Relaxed point defects in BeZnSnSiN4 (I-4)

Each is one defect in a periodic cell, named by the atoms that it adds and removes. Nearby atoms may have rearranged, and its site needn't be the most stable one. Unless it was free, the lattice is the bulk crystal's, which may come from another functional.

Li in place of one Zn atom (Be10LiN40Si10Sn10Zn9, charge +1), loosely relaxed in r2SCAN:
80
Lattice="-4.4395 0 8.5951 -8.8791 4.4395 0 -6.6593 -6.6593 -4.2975" pbc="T T T"
N -7.798 -5.872 -3.206
N -9.896 -3.085 -3.209
N -12.202 -1.354 -3.145
Si -8.708 -2.128 -2.374
Li -6.602 -4.813 -2.171
Zn -11.044 -4.432 -2.146
Si -13.304 -2.259 -2.104
Zn -11.074 -0.014 -2.13
N -7.174 -3.067 -1.891
N -9.74 -5.574 -1.057
N -12.399 -3.37 -1.094
N -14.144 -1.173 -1.06
N -9.559 -1.247 -1.108
N -12.495 1.125 -1.091
N -8.002 1.12 -1.09
N -5.285 -0.991 -1.018
Sn -15.525 -2.239 -0.006
Sn -11.042 -2.246 -0.04
Sn -6.601 -2.204 -0.033
Be -13.336 -0.051 -0.014
Be -8.832 -0.025 -0.018
Be -4.424 0.049 0.045
Sn -11.114 2.22 0.02
Sn -6.645 2.205 0.026
Be -8.914 4.403 0.032
Be -9.088 -4.757 0.266
N -7.802 -5.35 1.106
N -14.42 -3.57 1.11
N -9.989 -3.61 1.11
N -5.626 -3.59 1.123
N -12.168 -0.894 1.065
N -7.747 -0.91 1.09
N -3.347 -0.875 1.126
N -9.973 0.85 1.06
N -5.54 0.878 1.147
N -7.746 3.557 1.117
Zn -13.316 -2.21 2.137
Zn -4.472 -2.207 2.111
Si -11.088 0.002 2.111
Zn -8.879 2.208 2.14
Si -11.121 -4.443 2.174
Zn -17.783 -2.27 2.213
Zn -8.88 -2.233 2.16
Si -15.623 -0.013 2.172
Si -6.658 -0.013 2.159
Si -2.213 -0.025 2.159
N -11.957 1.146 3.123
N -10.256 -5.548 3.241
N -16.4 -3.336 3.223
N -11.962 -3.317 3.203
N -14.704 -1.097 3.177
N -10.217 -1.096 3.169
N -5.833 -1.144 3.218
N -7.534 1.089 3.201
N -10.222 3.317 3.208
N -7.633 -3.377 3.276
Be -11.194 -2.077 4.228
Sn -13.402 0.147 4.169
Sn -13.26 -4.478 4.321
Be -15.523 -2.212 4.293
Be -6.74 -2.237 4.34
Sn -8.905 0.021 4.294
Sn -4.489 -0.043 4.305
Be -11.092 2.23 4.285
Be -6.649 2.21 4.31
Sn -8.988 -4.462 4.435
N -12.242 -1.108 5.2
N -7.89 -1.405 5.391
N -5.552 1.325 5.422
N -14.467 1.368 5.423
N -9.972 1.381 5.397
N -12.23 3.08 5.407
N -10.395 -2.867 5.714
Zn -11.1 0.059 6.422
Zn -6.694 -0.022 6.469
Si -13.33 2.212 6.464
Si -8.861 2.229 6.461
Si -8.943 -2.133 6.558
N -7.992 1.132 7.511
N -14.212 3.309 7.497

Li in place of one Zn atom (Be20LiN80Si20Sn20Zn19, charge -1), relaxed in r2SCAN:
160
Lattice="8.8791 4.4395 -8.5951 4.4395 -8.8791 -8.5951 -4.4395 8.8791 -8.5951" pbc="T T T"
Be 8.863 4.445 -25.761
N 7.521 3.333 -22.581
Be 6.658 2.222 -21.483
Be 6.663 6.672 -21.508
N 7.773 1.349 -20.384
N 5.534 3.087 -20.382
N 7.775 5.79 -20.391
N 5.536 7.526 -20.386
Zn 6.664 4.443 -19.352
Zn 6.658 -0.001 -19.338
Si 4.426 2.221 -19.328
Si 8.88 2.232 -19.347
Si 4.433 6.659 -19.339
N 8.009 -1.115 -18.291
N 5.308 1.114 -18.291
N 9.745 1.123 -18.294
N 3.558 3.313 -18.273
N 8.006 3.327 -18.291
N 5.306 5.554 -18.293
N 3.566 7.762 -18.287
N 5.313 9.991 -18.291
Be 4.435 -0.001 -17.192
Be 8.881 0 -17.192
Sn 6.657 2.222 -17.194
Be 4.434 4.439 -17.188
Sn 2.219 6.653 -17.185
Sn 6.657 6.659 -17.196
Be 4.438 8.879 -17.189
Sn 11.134 -2.23 -17.144
Sn 2.182 2.229 -17.143
N 12.203 -3.602 -16.085
N 1.119 -0.879 -16.083
N 5.557 -0.872 -16.093
N 9.991 -0.865 -16.093
N 3.325 0.863 -16.094
N 7.758 0.871 -16.094
N 1.113 3.603 -16.086
N 5.558 3.571 -16.09
N 3.34 5.325 -16.081
N 7.761 5.312 -16.091
N 5.558 8.01 -16.09
N 3.322 9.749 -16.088
Si 11.103 -4.44 -15.05
Si 2.213 4.439 -15.05
Zn 4.444 -2.225 -15.044
Zn 8.883 -2.218 -15.046
Si 2.218 0.005 -15.03
Si 6.658 -0.001 -15.041
Si 11.098 -0.007 -15.03
Li -0.003 2.219 -15.039
Zn 4.433 2.217 -15.046
Zn 8.872 2.224 -15.044
Si 6.658 4.442 -15.04
Zn 4.443 6.665 -15.035
Si 2.218 8.879 -15.039
Zn 4.436 11.104 -15.033
N 5.79 -3.339 -13.99
N 10.22 -3.34 -13.996
N 3.103 -1.122 -13.999
N 7.528 -1.104 -13.993
N 1.381 1.105 -13.994
N 5.788 1.104 -13.993
N 10.213 1.122 -14
N -1.383 3.334 -13.995
N 3.097 3.34 -13.997
N 7.526 3.339 -13.99
N 1.355 5.546 -13.986
N 5.793 5.546 -13.989
N 3.09 7.778 -13.987
N 1.348 9.98 -13.987
N 5.791 9.979 -13.99
Sn 4.439 -4.438 -12.885
Sn 8.879 -4.44 -12.894
Be 2.218 -2.217 -12.892
Be 6.659 -2.22 -12.891
Sn 0.008 0.036 -12.937
Sn 4.432 -0.001 -12.897
Sn 8.884 0 -12.897
Be 2.212 2.204 -12.913
Be 6.657 2.219 -12.891
Sn -0.011 4.403 -12.938
Sn 4.437 4.44 -12.894
Sn 8.877 4.437 -12.886
Be 2.218 6.656 -12.888
Be 6.661 6.66 -12.888
Sn -0.003 8.877 -12.888
Sn 4.441 8.88 -12.887
N 5.54 -5.79 -11.79
N 3.333 -3.089 -11.787
N 7.77 -3.095 -11.789
N 1.092 -1.34 -11.808
N 5.541 -1.347 -11.795
N 7.775 1.346 -11.794
N 3.34 1.351 -11.791
N 1.102 3.088 -11.797
N 5.546 3.094 -11.79
N -1.095 5.778 -11.807
N 3.342 5.791 -11.786
N 7.776 5.788 -11.79
N 1.103 7.529 -11.79
N 5.546 7.531 -11.79
N -1.109 10.226 -11.789
Zn 2.211 -0.001 -10.756
Si -0.001 2.22 -10.751
Zn -2.214 4.439 -10.756
Zn 2.213 4.435 -10.757
Si -0.003 6.646 -10.752
Si 4.438 -6.66 -10.734
Zn 2.223 -4.446 -10.728
Zn 6.658 -4.448 -10.729
Si 4.439 -2.215 -10.741
Zn 6.658 -0.001 -10.743
Si 4.443 2.219 -10.744
Si 8.877 2.214 -10.741
Zn 6.658 4.447 -10.729
Si 4.45 6.657 -10.733
Zn -2.225 8.884 -10.729
N 5.306 -7.763 -9.688
N 3.57 -5.557 -9.689
N 5.306 -3.318 -9.694
N 3.564 -1.112 -9.696
N 0.869 1.117 -9.695
N 5.311 1.117 -9.691
N -0.871 3.322 -9.695
N 3.57 3.325 -9.698
N 8.01 3.318 -9.694
N 0.871 5.551 -9.696
N 5.319 5.565 -9.678
N -0.868 7.755 -9.699
Be 4.455 -4.446 -8.568
Sn 2.218 -2.222 -8.592
Be -0.002 0.002 -8.597
Be 4.438 -0.001 -8.594
Sn 2.221 2.219 -8.601
Sn 6.658 2.225 -8.59
Be 0 4.437 -8.596
Be 4.442 4.439 -8.593
Sn -2.22 6.66 -8.592
Sn 2.22 6.657 -8.599
N 3.318 -3.562 -7.489
N 1.112 -0.867 -7.496
N 5.554 -0.872 -7.492
N 3.319 0.868 -7.496
N 1.116 3.565 -7.495
N 5.536 3.554 -7.485
N -1.115 5.305 -7.497
N 3.319 5.307 -7.495
Zn 4.44 -2.226 -6.438
Si 2.215 0 -6.445
Zn -0.001 2.219 -6.444
Zn 4.433 2.213 -6.44
Si -2.218 4.439 -6.445
Si 2.218 4.436 -6.445
N 3.086 -1.1 -5.395
N 1.346 1.102 -5.394
N -1.348 3.337 -5.394
N 3.085 3.333 -5.393
Be 2.218 -2.224 -4.297
Be 2.216 2.218 -4.293
N 1.104 -1.352 -3.192
